Relaxed point defects in MgZn7O8 (P3m1)

Each is one defect in a periodic cell, named by the atoms that it adds and removes. Nearby atoms may have rearranged, and its site needn't be the most stable one. Unless it was free, the lattice is the bulk crystal's, which may come from another functional.

One O vacancy (Mg6O47Zn42), relaxed in HSE06:
95
Lattice="0 0 10.4183 9.7544 5.6317 0 -9.7544 5.6317 0" pbc="T T T"
Mg 0.001 0.01 0.005
Mg 3.244 5.625 0.005
Zn 1.633 2.811 0.161
O 0.026 0.036 1.982
O -4.876 2.817 1.988
O -1.58 2.822 1.988
O 4.828 2.823 1.988
O -3.253 5.633 1.974
O 0.017 5.589 1.988
O 3.234 5.591 1.982
O 6.503 5.633 1.981
O -6.534 5.671 1.988
O -1.626 8.446 1.988
O 1.625 8.447 1.981
Zn 0.131 3.679 2.547
Zn -1.626 0.94 2.61
Zn 1.623 1.087 2.558
Zn -3.229 3.749 2.604
Zn 3.121 3.682 2.558
Zn 6.481 3.749 2.596
Zn -6.509 3.777 2.596
Zn -4.879 6.572 2.61
Zn -1.61 6.554 2.604
Zn 1.624 6.57 2.61
Zn 4.863 6.556 2.604
Zn 0.005 9.406 2.604
O 1.616 0.95 4.549
O 0.016 3.745 4.542
O 3.237 3.757 4.549
O -1.615 0.933 4.596
O -6.503 3.76 4.585
O -3.246 3.765 4.591
O 6.498 3.752 4.585
O -4.866 6.564 4.595
O -1.632 6.56 4.591
O 1.636 6.564 4.596
O 4.863 6.561 4.59
O 0.001 9.403 4.59
Mg 0.01 0.008 5.198
Zn -4.87 2.812 5.193
Zn -1.618 2.818 5.188
Zn 1.633 2.812 5.21
Zn 4.858 2.817 5.188
Zn -6.513 5.648 5.188
Mg -3.25 5.631 5.209
Zn 0.002 5.624 5.188
Mg 3.25 5.619 5.198
Zn 6.503 5.639 5.199
Zn -1.618 8.443 5.193
Zn 1.62 8.444 5.199
O 0.011 0.007 7.181
O -4.876 2.815 7.189
O -1.614 2.82 7.187
O 1.627 2.815 7.187
O 4.865 2.82 7.187
O -6.513 5.64 7.187
O -3.251 5.631 7.186
O 0.002 5.62 7.187
O 3.251 5.618 7.181
O 6.503 5.633 7.192
O -1.624 8.447 7.189
O 1.625 8.447 7.192
Zn -1.623 0.94 7.809
Zn 1.627 0.951 7.841
Zn 0.011 3.748 7.835
Zn 3.241 3.747 7.841
Zn -6.502 3.759 7.805
Zn -3.247 3.75 7.813
Zn -4.88 6.572 7.809
Zn -1.62 6.568 7.813
Zn 1.626 6.567 7.809
Zn 4.873 6.568 7.814
Zn -3.255 9.383 7.805
Zn 0 9.391 7.814
O 1.616 0.968 9.833
O 0.032 3.736 9.829
O 3.221 3.748 9.833
O -6.501 3.764 9.799
O -3.244 3.761 9.804
O -4.864 6.563 9.799
O -1.627 6.56 9.804
O 1.637 6.567 9.799
O 4.858 6.56 9.805
O 8.137 6.562 9.799
O -3.259 9.38 9.799
O 0 9.408 9.805
Zn -4.87 2.811 10.412
Zn -1.625 2.808 10.413
Zn 4.864 2.807 10.413
Zn -6.502 5.648 10.413
Mg -3.248 5.63 10.415
Zn 0.008 5.635 10.413
Zn 6.5 5.637 10.405
Zn -1.618 8.444 10.412
Zn 1.62 8.447 10.405
